Relaxed point defects in SiTa2Te4 (P21/c)

Each is one defect in a periodic cell, named by the atoms that it adds and removes. Nearby atoms may have rearranged, and its site needn't be the most stable one. Unless it was free, the lattice is the bulk crystal's, which may come from another functional.

One Si vacancy (Si7Ta16Te32, charge -4), relaxed in r2SCAN+rVV10:
55
Lattice="5.7521 -7.8646 6.1566 5.7521 7.8646 6.1566 -3.6678 0 12.1482" pbc="T T T"
Te 1.235 0.793 2.084
Te 0.496 -0.849 4.936
Si -1.832 -0.001 6.069
Ta 5.56 -5.171 6.809
Ta 5.569 2.648 6.778
Te 3.558 4.789 6.946
Te 3.523 -3.041 6.98
Te 3.434 0.878 7.288
Te 7.158 4.787 8.025
Te 7.165 -3.036 8.075
Te -0.525 0.844 8.307
Te 7.063 0.868 8.385
Ta 5.032 -1.264 8.561
Ta 5.019 6.564 8.614
Si 4.846 -3.967 9.177
Si 4.851 3.937 9.177
Ta 4.646 -6.596 9.802
Ta 4.646 1.261 9.833
Te 2.611 -0.878 10.01
Te 2.509 -4.815 10.326
Te 2.521 3.06 10.314
Te 6.241 -0.885 11.109
Te -1.494 -0.781 11.095
Te 6.147 -4.82 11.415
Te 6.15 3.058 11.409
Ta 4.107 -2.679 11.598
Ta 4.11 5.216 11.591
Si 3.921 -0.001 12.226
Ta 3.731 -5.217 12.861
Ta 3.735 2.678 12.854
Te 1.692 -3.06 13.043
Te 1.694 4.818 13.037
Te 1.6 0.883 13.344
Te 9.336 0.78 13.357
Te 5.321 -3.062 14.139
Te 5.333 4.814 14.125
Te 5.23 0.877 14.443
Ta 3.196 -1.263 14.62
Ta 3.194 6.595 14.65
Si 2.991 -3.938 15.276
Si 2.996 3.965 15.276
Ta 2.824 -6.564 15.838
Ta 2.81 1.263 15.892
Te 0.779 -0.869 16.067
Te 8.366 -0.847 16.144
Te 0.683 -4.788 16.426
Te 0.677 3.035 16.378
Te 4.408 -0.878 17.166
Te 4.284 -4.788 17.507
Te 4.318 3.04 17.473
Ta 2.282 5.17 17.643
Ta 2.272 -2.649 17.674
Si 2.087 0 18.301
Te 7.344 0.849 19.516
Te 6.605 -0.792 22.368

One Si vacancy (Si7Ta16Te32, charge -3, atomic moments summing to 0.6 μB), relaxed in r2SCAN+rVV10:
55
Lattice="5.7521 -7.8646 6.1566 5.7521 7.8646 6.1566 -3.6678 0 12.1482" pbc="T T T"
Te 1.252 0.827 2.162
Te 0.489 -0.857 4.95
Si -1.831 -0.001 6.069
Ta 5.546 -5.183 6.849
Ta 5.57 2.665 6.775
Te 3.575 4.836 6.928
Te 3.525 -3.04 6.982
Te 3.436 0.884 7.281
Te 7.154 4.834 8.004
Te 7.161 -3.037 8.073
Te -0.524 0.849 8.292
Te 7.063 0.876 8.379
Ta 5.033 -1.259 8.557
Ta 5.018 6.598 8.612
Si 4.841 -3.954 9.193
Si 4.85 3.951 9.168
Ta 4.64 -6.587 9.83
Ta 4.646 1.266 9.823
Te 2.613 -0.872 10.008
Te 2.503 -4.804 10.337
Te 2.521 3.056 10.309
Te -1.434 -0.819 11.041
Te 6.241 -0.877 11.106
Te 6.147 -4.807 11.427
Te 6.148 3.06 11.399
Ta 4.106 -2.671 11.605
Ta 4.11 5.204 11.586
Si 3.921 -0.001 12.226
Ta 3.737 2.67 12.848
Ta 3.732 -5.206 12.866
Te 1.694 4.805 13.025
Te 1.693 -3.061 13.052
Te 1.601 0.876 13.346
Te 9.276 0.819 13.412
Te 5.32 -3.058 14.143
Te 5.339 4.804 14.115
Te 5.228 0.871 14.445
Ta 3.195 -1.267 14.629
Ta 3.202 6.585 14.622
Si 2.991 -3.952 15.284
Si 3.001 3.953 15.26
Ta 2.823 -6.599 15.84
Ta 2.808 1.258 15.895
Te 0.779 -0.877 16.074
Te 8.365 -0.851 16.16
Te 0.688 -4.835 16.448
Te 0.681 3.037 16.38
Te 4.406 -0.884 17.172
Te 4.266 -4.837 17.524
Te 4.316 3.039 17.471
Ta 2.296 5.182 17.604
Ta 2.272 -2.666 17.677
Si 2.087 -0.001 18.301
Te 7.353 0.855 19.502
Te 6.59 -0.829 22.29

One interstitial Ta atom (Si8Ta17Te32, charge +1), loosely relaxed in r2SCAN+rVV10:
57
Lattice="5.7521 -7.8646 6.1566 5.7521 7.8646 6.1566 -3.6678 0 12.1482" pbc="T T T"
Te 1.426 0.907 2.281
Te 0.529 -0.859 5
Si -1.798 0.002 6.133
Si 5.654 0.037 6.15
Ta 5.612 -5.118 6.816
Ta 5.522 2.688 6.781
Te 3.488 -3.067 7.036
Te 3.56 4.865 6.983
Te 3.369 0.918 7.29
Te 7.155 -2.989 8.098
Te 7.186 4.769 8.091
Te 7.004 0.882 8.369
Te -0.531 0.881 8.515
Ta 4.997 -1.239 8.564
Ta 5.082 6.608 8.618
Si 4.86 -3.898 9.238
Si 4.842 3.948 9.198
Ta 4.593 1.286 9.825
Ta 4.701 -6.572 9.85
Te 2.604 -0.883 9.982
Te 2.482 3.118 10.308
Te 2.541 -4.846 10.355
Te -0.695 -1.732 10.969
Te 6.205 -0.851 11.116
Te 6.123 3.03 11.413
Te 6.169 -4.791 11.476
Ta 4.083 -2.665 11.606
Ta 4.126 5.214 11.595
Ta -1.494 0.644 11.69
Si 3.878 0.005 12.204
Si 11.396 -0.079 12.267
Ta 3.682 2.675 12.832
Ta 3.759 -5.212 12.903
Te 1.657 -3.094 13.024
Te 1.746 4.894 13.088
Te 1.518 0.916 13.281
Te 9.261 0.892 13.465
Te 5.281 -3.001 14.141
Te 5.337 4.757 14.073
Te 5.143 0.871 14.437
Ta 3.104 -1.251 14.597
Ta 3.283 6.625 14.786
Si 2.909 -3.856 15.204
Si 3.001 3.914 15.263
Ta 2.716 -6.414 15.842
Ta 2.701 1.263 15.873
Te 0.686 -0.867 16.062
Te 8.415 -0.811 16.196
Te 0.652 3.124 16.398
Te 0.592 -4.727 16.453
Te 4.305 -0.834 17.152
Te 4.351 -4.522 17.436
Te 4.26 2.881 17.505
Ta 2.181 -2.603 17.72
Ta 2.396 5.198 17.674
Te 7.366 0.829 19.468
Te 6.537 -0.867 22.263

One interstitial Ta atom (Si8Ta17Te32, charge +3, atomic moments summing to 1.4 μB), loosely relaxed in r2SCAN+rVV10:
57
Lattice="5.7521 -7.8646 6.1566 5.7521 7.8646 6.1566 -3.6678 0 12.1482" pbc="T T T"
Si 0.069 0.022 0.086
Te 1.322 0.856 2.245
Te 0.449 -0.883 4.964
Si 5.7 0.007 6.143
Ta 5.599 -5.183 6.798
Ta 5.584 2.668 6.775
Te 3.558 -3.034 6.985
Te 3.51 4.782 6.987
Te 3.461 0.852 7.29
Te 7.15 4.823 8.054
Te 7.208 -3.108 8.164
Te -0.586 0.848 8.283
Te 7.135 0.877 8.349
Ta 5.085 -1.283 8.586
Ta 5.006 6.597 8.565
Si 4.753 -3.937 9.235
Si 4.85 3.922 9.184
Ta 4.615 -6.599 9.826
Ta 4.678 1.235 9.837
Te 2.65 -0.89 10.007
Te 2.484 -4.788 10.303
Te 2.521 2.98 10.278
Te -1.394 -0.893 10.965
Te 6.266 -0.877 11.147
Te 6.133 -4.841 11.424
Te 6.138 3.065 11.419
Ta 4.119 -2.671 11.634
Ta 4.067 5.19 11.552
Si 3.935 -0.006 12.231
Ta 3.713 -5.189 12.841
Ta 3.702 2.649 12.841
Te 1.645 4.786 12.931
Te 1.693 -3.039 13.055
Te 1.6 0.837 13.35
Te 9.197 0.905 13.427
Te 5.349 -3.088 14.144
Te 5.241 4.841 14.096
Te 5.236 0.91 14.431
Ta 3.228 -1.284 14.617
Ta 3.067 6.609 14.578
Si 3.023 -3.931 15.278
Si 2.969 3.931 15.271
Ta 2.766 -6.59 15.908
Ta 2.82 1.27 15.895
Te 0.815 -0.899 16.088
Te 8.335 -0.871 16.125
Te 0.692 -4.757 16.44
Te 0.662 3.02 16.412
Te 4.451 -0.842 17.131
Te 4.333 -4.831 17.478
Te 4.301 3.11 17.451
Ta 2.336 -2.654 17.714
Ta 2.219 5.201 17.672
Si 9.659 -0.007 18.357
Te 7.294 0.971 19.533
Ta 5.495 -1.152 19.71
Te 6.459 -0.831 22.313

One interstitial Ta atom (Si8Ta17Te32, charge +5), relaxed in r2SCAN+rVV10:
57
Lattice="5.7521 -7.8646 6.1566 5.7521 7.8646 6.1566 -3.6678 0 12.1482" pbc="T T T"
Te 1.278 0.902 2.252
Te 0.498 -0.867 4.949
Si 5.605 0.024 6.18
Si 5.752 7.856 6.175
Ta 5.56 -5.198 6.806
Ta 5.557 2.683 6.794
Te 3.513 -3.048 6.936
Te 3.53 4.805 6.969
Te 3.392 0.885 7.274
Te 7.164 4.819 8.082
Te 7.111 -3.082 8.253
Te -0.516 0.874 8.256
Te 7.03 0.857 8.369
Ta 4.994 -1.266 8.584
Ta 5.023 6.583 8.579
Si 4.608 -3.957 9.191
Si 4.851 3.926 9.174
Ta 4.601 -6.604 9.822
Ta 4.632 1.28 9.809
Te 2.573 -0.863 10.019
Te 2.428 -4.829 10.302
Te 2.519 3.057 10.31
Te -1.326 -0.872 11.039
Te 6.211 -0.873 11.121
Te 6.103 -4.796 11.376
Te 6.174 3.04 11.391
Ta 4.07 -2.666 11.596
Ta 4.167 5.182 11.556
Si 3.908 -0.006 12.204
Si 3.92 7.856 12.218
Ta 3.716 -5.202 12.825
Ta 3.781 2.64 12.838
Te 1.647 -3.05 13.061
Te 1.886 4.729 13.125
Te 1.614 0.904 13.344
Te 9.182 0.873 13.426
Te 5.305 -3.07 14.11
Te 5.379 4.818 14.124
Te 5.269 0.873 14.401
Ta 3.188 -1.255 14.594
Ta 3.233 6.609 14.673
Si 2.937 -3.918 15.19
Si 3.161 3.926 15.382
Ta 2.829 -6.583 15.887
Ta 2.811 1.309 15.879
Te 0.781 -0.864 16.06
Te 8.36 -0.903 16.157
Te 0.68 -4.812 16.415
Te 0.701 3.086 16.393
Te 4.4 -0.645 17.094
Te 4.366 -5.01 17.491
Te 4.34 3.046 17.544
Ta 2.333 -2.666 17.661
Ta 2.29 5.209 17.687
Ta 5.139 -2.723 18.431
Te 7.353 0.861 19.515
Te 6.547 -0.871 22.252

One interstitial Ta atom (Si8Ta17Te32, charge -1), relaxed in r2SCAN+rVV10:
57
Lattice="5.7521 -7.8646 6.1566 5.7521 7.8646 6.1566 -3.6678 0 12.1482" pbc="T T T"
Te 1.446 0.741 2.484
Te 0.497 -0.915 5.047
Si -1.822 0.004 6.12
Si 5.646 0 6.139
Ta 5.804 -5.188 6.803
Ta 5.501 2.623 6.777
Te 3.494 -3.052 7.026
Te 3.551 4.854 6.987
Te 3.345 0.883 7.272
Te 7.17 -2.984 8.105
Te 7.172 4.685 8.099
Te 6.992 0.845 8.375
Te -0.497 0.875 8.402
Ta 4.972 -1.267 8.558
Ta 5.1 6.551 8.641
Si 4.839 -3.938 9.205
Si 4.817 3.911 9.203
Ta 4.562 1.261 9.81
Ta 4.705 -6.585 9.868
Te 2.548 -0.897 9.972
Te 2.515 -4.87 10.312
Te 2.458 3.104 10.286
Te -1.009 -1.433 11.055
Te 6.169 -0.844 11.12
Te 6.07 3.013 11.42
Te 6.167 -4.777 11.468
Ta 4.053 -2.681 11.568
Ta 4.078 5.204 11.614
Ta -1.396 1.116 12.044
Si -3.495 -0.17 12.202
Si 3.828 -0.009 12.175
Ta 3.622 2.673 12.833
Ta 3.745 -5.22 12.864
Te 1.623 -3.105 12.977
Te 1.681 4.901 13.072
Te 1.443 0.935 13.248
Te 9.432 0.86 13.414
Te 5.265 -2.976 14.078
Te 5.308 4.742 14.114
Te 5.107 0.873 14.404
Ta 3.07 -1.257 14.562
Ta 3.264 6.614 14.695
Si 2.923 -3.874 15.174
Si 2.954 3.934 15.262
Ta 2.667 1.263 15.848
Ta 2.888 -6.434 15.891
Te 0.696 -0.904 16.058
Te 8.413 -0.821 16.164
Te 0.598 3.089 16.399
Te 0.716 -4.768 16.484
Te 4.302 -0.794 17.104
Te 4.542 -4.277 17.28
Te 4.239 2.903 17.462
Ta 2.232 -2.608 17.73
Ta 2.319 5.127 17.697
Te 7.361 0.837 19.49
Te 6.646 -0.784 22.329

One interstitial Ta atom (Si8Ta17Te32, charge +2, atomic moments summing to 0.7 μB), loosely relaxed in r2SCAN+rVV10:
57
Lattice="5.7521 -7.8646 6.1566 5.7521 7.8646 6.1566 -3.6678 0 12.1482" pbc="T T T"
Si 0.067 0.013 0.082
Te 1.321 0.852 2.245
Te 0.452 -0.882 4.959
Si 5.702 0.014 6.134
Ta 5.598 -5.184 6.798
Ta 5.585 2.664 6.775
Te 3.56 -3.031 6.981
Te 3.513 4.785 6.988
Te 3.46 0.851 7.287
Te 7.155 4.819 8.053
Te 7.211 -3.111 8.165
Te -0.591 0.841 8.28
Te 7.145 0.859 8.335
Ta 5.085 -1.287 8.583
Ta 5.007 6.592 8.57
Si 4.754 -3.94 9.234
Si 4.851 3.921 9.186
Ta 4.616 -6.601 9.83
Ta 4.686 1.239 9.825
Te 2.656 -0.877 10.004
Te 2.484 -4.791 10.302
Te 2.525 2.987 10.275
Te -1.384 -0.895 10.965
Te 6.269 -0.874 11.141
Te 6.131 -4.842 11.426
Te 6.14 3.067 11.422
Ta 4.121 -2.668 11.632
Ta 4.065 5.199 11.558
Si 3.945 -0.003 12.231
Ta 3.707 -5.191 12.84
Ta 3.703 2.636 12.837
Te 1.64 4.778 12.934
Te 1.695 -3.033 13.046
Te 1.6 0.834 13.352
Te 9.197 0.902 13.424
Te 5.348 -3.088 14.142
Te 5.236 4.836 14.099
Te 5.235 0.901 14.44
Ta 3.225 -1.29 14.624
Ta 3.061 6.603 14.591
Si 3.022 -3.929 15.28
Si 2.958 3.937 15.27
Ta 2.769 -6.591 15.919
Ta 2.815 1.281 15.89
Te 0.813 -0.89 16.089
Te 8.334 -0.867 16.122
Te 0.693 -4.756 16.44
Te 0.654 3.031 16.418
Te 4.457 -0.835 17.142
Te 4.334 -4.832 17.48
Te 4.296 3.109 17.45
Ta 2.343 -2.646 17.723
Ta 2.223 5.21 17.68
Si 9.651 -0.009 18.359
Te 7.29 0.96 19.541
Ta 5.495 -1.167 19.689
Te 6.441 -0.804 22.318

One interstitial Si atom (Si9Ta16Te32, charge -2), loosely relaxed in r2SCAN+rVV10:
57
Lattice="5.7521 -7.8646 6.1566 5.7521 7.8646 6.1566 -3.6678 0 12.1482" pbc="T T T"
Si 0.451 0.854 2.147
Te 0.355 -0.749 4.784
Ta 5.288 -5.182 6.734
Ta 5.628 2.67 6.817
Te 3.468 -2.9 6.932
Te 3.462 4.668 6.914
Te 3.523 0.876 7.322
Te 7.084 -3.196 8.102
Te 7.074 4.959 8.056
Te -0.657 0.875 8.272
Te 7.143 0.893 8.428
Ta 4.782 6.572 8.5
Ta 5.07 -1.271 8.583
Si 4.669 -3.944 9.154
Si 4.831 3.929 9.192
Ta 4.302 -6.57 9.794
Ta 4.757 1.272 9.872
Te 2.703 -0.789 10.083
Te 2.322 -4.658 10.362
Te 2.59 2.985 10.398
Te -1.469 -0.819 10.995
Te 6.356 -0.985 11.076
Te 5.995 -4.892 11.325
Te 6.253 3.161 11.391
Ta 4.121 -2.658 11.629
Ta 4.098 5.213 11.6
Si 4.202 -0.009 12.294
Si 11.327 0.021 12.335
Ta 3.623 -5.177 12.851
Ta 3.936 2.697 12.901
Te 1.724 -2.925 13.105
Te 1.714 4.685 13.066
Te 8.9 0.872 13.344
Te 1.979 0.824 13.365
Te -0.869 0.859 14.009
Te 5.356 4.937 14.133
Te 5.358 -3.173 14.156
Te 5.411 0.885 14.54
Ta 3.107 6.593 14.606
Ta 3.35 -1.277 14.715
Si 2.975 -3.933 15.327
Si 3.079 3.941 15.298
Ta 2.66 -6.593 15.876
Ta 2.978 1.269 15.978
Te 8.198 -0.978 16.177
Te 0.916 -0.801 16.155
Te 0.569 -4.71 16.317
Te 0.778 2.979 16.392
Te 4.508 -0.951 17.281
Te 4.15 -4.929 17.562
Te 4.381 3.132 17.57
Ta 2.293 -2.677 17.708
Ta 2.232 5.196 17.668
Si 2.212 -0.013 18.362
Si 9.534 0.004 18.351
Te 7.241 0.893 19.493
Te 6.457 -0.945 22.192

One interstitial Si atom (Si9Ta16Te32, charge -1, atomic moments summing to 0.6 μB), loosely relaxed in r2SCAN+rVV10:
57
Lattice="5.7521 -7.8646 6.1566 5.7521 7.8646 6.1566 -3.6678 0 12.1482" pbc="T T T"
Si 0.477 0.754 2.228
Te 0.376 -0.787 4.825
Ta 5.408 -5.216 6.777
Ta 5.619 2.662 6.819
Te 3.48 -2.968 6.944
Te 3.471 4.683 6.919
Te 3.486 0.875 7.308
Te 7.091 -3.114 8.092
Te 7.092 4.904 8.076
Te -0.625 0.871 8.27
Te 7.115 0.863 8.407
Ta 4.815 6.535 8.523
Ta 5.037 -1.272 8.568
Si 4.701 -3.955 9.171
Si 4.821 3.908 9.201
Ta 4.33 -6.579 9.817
Ta 4.725 1.262 9.858
Te 2.675 -0.808 10.064
Te 2.34 -4.683 10.35
Te 2.566 2.99 10.392
Te -1.429 -0.817 11.024
Te 6.329 -0.974 11.075
Te 6.017 -4.886 11.337
Te 6.221 3.126 11.399
Ta 4.106 -2.667 11.617
Ta 4.094 5.201 11.605
Si 4.161 -0.019 12.274
Si 11.377 -0.01 12.351
Ta 3.636 -5.189 12.848
Ta 3.889 2.676 12.896
Te 1.703 -2.964 13.077
Te 1.713 4.709 13.081
Te 1.912 0.794 13.347
Te 8.966 0.867 13.36
Te -0.939 1.36 14.019
Te 5.347 -3.154 14.14
Te 5.355 4.899 14.135
Te 5.378 0.869 14.517
Ta 3.141 6.592 14.63
Ta 3.312 -1.284 14.683
Si 2.968 -3.926 15.276
Si 3.082 3.935 15.304
Ta 2.711 -6.594 15.885
Ta 2.94 1.268 15.952
Te 0.862 -0.819 16.096
Te 8.211 -0.973 16.183
Te 0.611 -4.757 16.361
Te 0.781 3.024 16.424
Te 4.459 -0.93 17.243
Te 4.211 -4.836 17.465
Te 4.373 3.098 17.562
Ta 2.267 -2.672 17.693
Ta 2.26 5.193 17.687
Si 2.15 -0.003 18.335
Si 9.548 -0.006 18.364
Te 7.258 0.877 19.509
Te 6.493 -0.927 22.223

One interstitial Te atom (Si8Ta16Te33, charge +2), loosely relaxed in r2SCAN+rVV10:
57
Lattice="5.7521 -7.8646 6.1566 5.7521 7.8646 6.1566 -3.6678 0 12.1482" pbc="T T T"
Te 1.298 0.626 1.876
Te 2.011 1.527 4.328
Te 0.447 -1.138 4.877
Ta 5.567 2.651 6.716
Ta 5.575 -5.216 6.752
Te 3.522 4.776 6.892
Te 3.514 -3.094 6.966
Te 3.429 0.845 7.282
Te 7.159 -3.076 8.045
Te 7.132 4.753 8.008
Te -0.531 0.887 8.259
Te 7.039 0.868 8.352
Ta 5.016 -1.279 8.548
Ta 4.994 6.534 8.518
Si 4.812 -3.929 9.146
Si 4.777 3.89 9.137
Ta 4.769 -6.614 9.842
Ta 4.611 1.263 9.795
Te 2.559 -0.862 9.953
Te 2.549 -4.849 10.313
Te 2.456 3.036 10.288
Te -1.356 -0.856 10.96
Te 6.188 -0.851 11.088
Te 6.114 3.033 11.366
Te 6.007 -4.553 11.638
Ta 4.003 -2.59 11.598
Ta 4.047 5.152 11.553
Si 3.862 0.032 12.203
Si 3.935 7.856 12.194
Ta 3.708 2.653 12.821
Ta 3.672 -5.187 12.878
Te 1.626 -3.045 13.032
Te 1.683 4.78 13.043
Te 1.554 0.898 13.343
Te 9.184 0.879 13.448
Te 5.362 4.807 14.071
Te 5.268 -2.992 14.174
Te 5.212 0.859 14.413
Ta 3.151 -1.244 14.601
Ta 3.218 6.603 14.566
Si 2.937 -3.915 15.244
Si 3.144 3.951 15.236
Ta 2.793 -6.596 15.824
Ta 2.815 1.281 15.861
Te 0.76 -0.912 16.05
Te 8.372 -0.865 16.13
Te 0.833 3.219 16.277
Te 0.651 -4.827 16.379
Te 4.378 -0.877 17.152
Te 4.287 -4.799 17.428
Te 4.362 3.04 17.458
Ta 2.312 5.201 17.626
Ta 2.247 -2.675 17.662
Si 2.082 -0.007 18.279
Te 7.335 0.843 19.442
Te 6.512 -0.924 22.119
Si 7.66 -0.053 24.258

One interstitial Te atom (Si8Ta16Te33, charge -2), relaxed in r2SCAN+rVV10:
57
Lattice="5.7521 -7.8646 6.1566 5.7521 7.8646 6.1566 -3.6678 0 12.1482" pbc="T T T"
Te 1.157 0.837 2.127
Te 0.513 -0.798 4.892
Si -1.823 -0.002 6.055
Si 5.737 0.017 6.164
Ta 5.384 -5.203 6.706
Te 3.378 -2.994 6.902
Ta 5.664 2.644 6.898
Te 3.536 4.736 6.999
Te 3.432 0.936 7.312
Te 6.931 -3.019 8.021
Te 7.167 4.875 8.088
Te -0.592 0.908 8.295
Te 7.077 0.775 8.428
Ta 4.95 6.578 8.544
Ta 4.894 -1.238 8.563
Si 4.66 -3.92 9.125
Si 4.886 3.928 9.234
Ta 4.56 -6.602 9.771
Ta 4.662 1.273 9.865
Te 2.558 -0.802 10.048
Te 2.41 -4.824 10.289
Te 2.57 3.069 10.384
Te -1.412 -0.795 11.044
Te 6.209 -0.944 11.085
Te 6.055 -4.791 11.321
Te 6.201 3.039 11.445
Ta 4.04 -2.679 11.575
Ta 4.22 5.238 11.608
Si 4.016 -0.03 12.281
Si 11.363 -0.019 12.276
Ta 3.648 -5.222 12.805
Ta 3.818 2.672 12.901
Te 1.828 4.907 12.943
Te 1.64 -3.024 12.994
Te 1.717 0.85 13.328
Te 9.04 0.833 13.407
Te -0.275 2.909 13.862
Te 5.266 -3.149 14.097
Te 5.373 4.858 14.17
Te 5.305 0.819 14.483
Ta 3.207 -1.313 14.633
Ta 3.189 6.599 14.644
Si 2.827 -3.943 15.202
Si 3.072 3.916 15.28
Ta 2.686 -6.592 15.837
Ta 2.878 1.252 15.924
Te 0.756 -0.795 16.024
Te 8.347 -0.922 16.183
Te 0.519 -4.812 16.307
Te 0.772 2.995 16.604
Te 4.361 -0.952 17.179
Te 4.141 -4.737 17.366
Te 4.36 3.053 17.536
Ta 2.134 -2.642 17.623
Ta 2.287 5.182 17.697
Te 7.291 0.819 19.465
Te 6.489 -0.97 22.205

One interstitial Te atom (Si8Ta16Te33, charge +1, atomic moments summing to 0.7 μB), relaxed in r2SCAN+rVV10:
57
Lattice="5.7521 -7.8646 6.1566 5.7521 7.8646 6.1566 -3.6678 0 12.1482" pbc="T T T"
Te 1.302 0.643 1.88
Te 2.037 1.519 4.376
Te 0.452 -1.124 4.871
Si -1.816 -0.001 6.032
Ta 5.565 -5.229 6.72
Ta 5.577 2.647 6.718
Te 3.528 4.76 6.887
Te 3.52 -3.088 6.964
Te 3.44 0.848 7.294
Te 7.155 -3.096 8.045
Te 7.138 4.751 8.008
Te -0.54 0.899 8.249
Te 7.045 0.861 8.356
Ta 5.007 6.536 8.499
Ta 5.019 -1.283 8.55
Si 4.784 3.895 9.141
Si 4.815 -3.937 9.15
Ta 4.768 -6.597 9.841
Ta 4.625 1.259 9.803
Te 2.557 -0.844 9.951
Te 2.534 -4.84 10.304
Te 2.467 3.035 10.289
Te -1.353 -0.851 10.955
Te 6.179 -0.869 11.092
Te 6.121 3.038 11.372
Te 5.979 -4.509 11.624
Ta 3.961 -2.587 11.61
Ta 4.054 5.156 11.551
Si 3.862 0.033 12.205
Ta 3.715 2.655 12.825
Ta 3.648 -5.177 12.868
Te 1.591 -3.047 13.048
Te 1.688 4.777 13.037
Te 1.556 0.906 13.35
Te 9.182 0.874 13.444
Te 5.365 4.812 14.067
Te 5.255 -3.004 14.178
Te 5.215 0.853 14.413
Ta 3.146 -1.249 14.6
Ta 3.217 6.603 14.562
Si 2.922 -3.921 15.241
Si 3.148 3.951 15.237
Ta 2.783 -6.596 15.824
Ta 2.823 1.276 15.866
Te 0.769 -0.913 16.055
Te 8.383 -0.869 16.12
Te 0.839 3.21 16.271
Te 0.633 -4.824 16.364
Te 4.38 -0.886 17.151
Te 4.284 -4.804 17.427
Te 4.37 3.039 17.455
Ta 2.318 5.199 17.629
Ta 2.252 -2.684 17.658
Si 2.083 -0.012 18.28
Te 7.329 0.834 19.441
Te 6.518 -0.932 22.122
Si 7.67 -0.043 24.28

One interstitial Te atom (Si8Ta16Te33, charge -1, atomic moments summing to 0.7 μB), relaxed in r2SCAN+rVV10:
57
Lattice="5.7521 -7.8646 6.1566 5.7521 7.8646 6.1566 -3.6678 0 12.1482" pbc="T T T"
Te 1.145 0.825 2.129
Te 0.513 -0.802 4.903
Si 5.745 0.014 6.173
Ta 5.392 -5.204 6.7
Te 3.399 -2.994 6.914
Ta 5.68 2.644 6.91
Te 3.542 4.732 7.015
Te 3.449 0.927 7.321
Te 6.952 -3.018 7.978
Te 7.178 4.875 8.093
Te -0.602 0.915 8.288
Te 7.098 0.772 8.434
Ta 4.93 -1.244 8.577
Ta 4.96 6.573 8.555
Si 4.672 -3.936 9.126
Si 4.899 3.925 9.238
Ta 4.563 -6.609 9.782
Ta 4.677 1.271 9.863
Te 2.565 -0.805 10.033
Te 2.415 -4.827 10.284
Te 2.579 3.065 10.372
Te -1.412 -0.804 11.029
Te 6.22 -0.949 11.096
Te 6.055 -4.795 11.335
Te 6.203 3.037 11.453
Ta 4.04 -2.673 11.561
Ta 4.225 5.232 11.604
Si 4.007 -0.025 12.26
Si 11.361 -0.022 12.267
Ta 3.641 -5.209 12.807
Ta 3.811 2.667 12.893
Te 1.838 4.89 12.938
Te 1.629 -3.007 12.981
Te 1.695 0.853 13.317
Te 9.053 0.833 13.41
Te -0.296 2.944 13.899
Te 5.246 -3.121 14.098
Te 5.364 4.853 14.172
Te 5.281 0.821 14.481
Ta 3.183 -1.291 14.633
Ta 3.181 6.598 14.641
Si 2.817 -3.941 15.185
Si 3.067 3.922 15.291
Ta 2.676 -6.598 15.833
Ta 2.86 1.26 15.924
Te 0.743 -0.781 16.046
Te 8.351 -0.927 16.181
Te 0.513 -4.817 16.309
Te 0.763 2.996 16.641
Te 4.354 -0.94 17.175
Te 4.135 -4.749 17.343
Te 4.362 3.053 17.533
Ta 2.136 -2.651 17.598
Ta 2.287 5.183 17.708
Si 9.671 -0.001 18.371
Te 7.287 0.821 19.455
Te 6.483 -0.977 22.203

Ta in place of one Si atom (Si7Ta17Te32, charge +1), relaxed in r2SCAN+rVV10:
56
Lattice="5.7521 -7.8646 6.1566 5.7521 7.8646 6.1566 -3.6678 0 12.1482" pbc="T T T"
Te 1.366 0.897 2.291
Te 0.492 -0.869 5.002
Si -1.829 -0.002 6.068
Ta 5.57 2.698 6.781
Te 3.588 4.873 6.913
Ta 5.5 -5.137 7.017
Te 3.522 -3.005 6.981
Te 3.447 0.896 7.279
Te 7.152 4.871 7.984
Te 7.167 -3.006 8.077
Te -0.472 0.845 8.236
Te 7.057 0.894 8.373
Ta 5.03 -1.24 8.576
Ta 5.002 6.651 8.658
Si 4.842 3.957 9.176
Si 4.82 -3.888 9.256
Ta 4.648 1.285 9.818
Ta 4.638 -6.585 9.855
Te 2.619 -0.862 10.019
Te 2.508 3.047 10.309
Te 2.5 -4.808 10.353
Te -1.27 -0.889 10.995
Te 6.238 -0.863 11.119
Te 6.154 -4.805 11.44
Te 6.153 3.06 11.401
Ta 4.107 -2.666 11.622
Ta 4.105 5.189 11.585
Si 3.921 -0.001 12.233
Ta 3.733 2.665 12.846
Ta 3.737 -5.194 12.878
Te 1.687 4.799 13.023
Te 1.688 -3.064 13.065
Te 1.603 0.862 13.35
Te 9.106 0.896 13.464
Te 5.344 4.802 14.111
Te 5.334 -3.051 14.155
Te 5.221 0.861 14.448
Ta 3.195 -1.285 14.647
Ta 3.208 6.578 14.596
Si 3.017 3.896 15.222
Si 3.002 -3.959 15.288
Ta 2.855 -6.653 15.763
Ta 2.812 1.242 15.891
Te 0.787 -0.899 16.092
Te 8.33 -0.858 16.208
Te 0.68 3.016 16.39
Te 0.703 -4.894 16.493
Te 4.397 -0.898 17.186
Te 4.317 3.015 17.481
Ta 2.333 5.158 17.486
Te 4.241 -4.895 17.556
Ta 2.274 -2.702 17.686
Ta 2.092 -7.824 18.295
Si 2.088 -0.001 18.306
Te 7.348 0.856 19.438
Te 6.489 -0.888 22.175
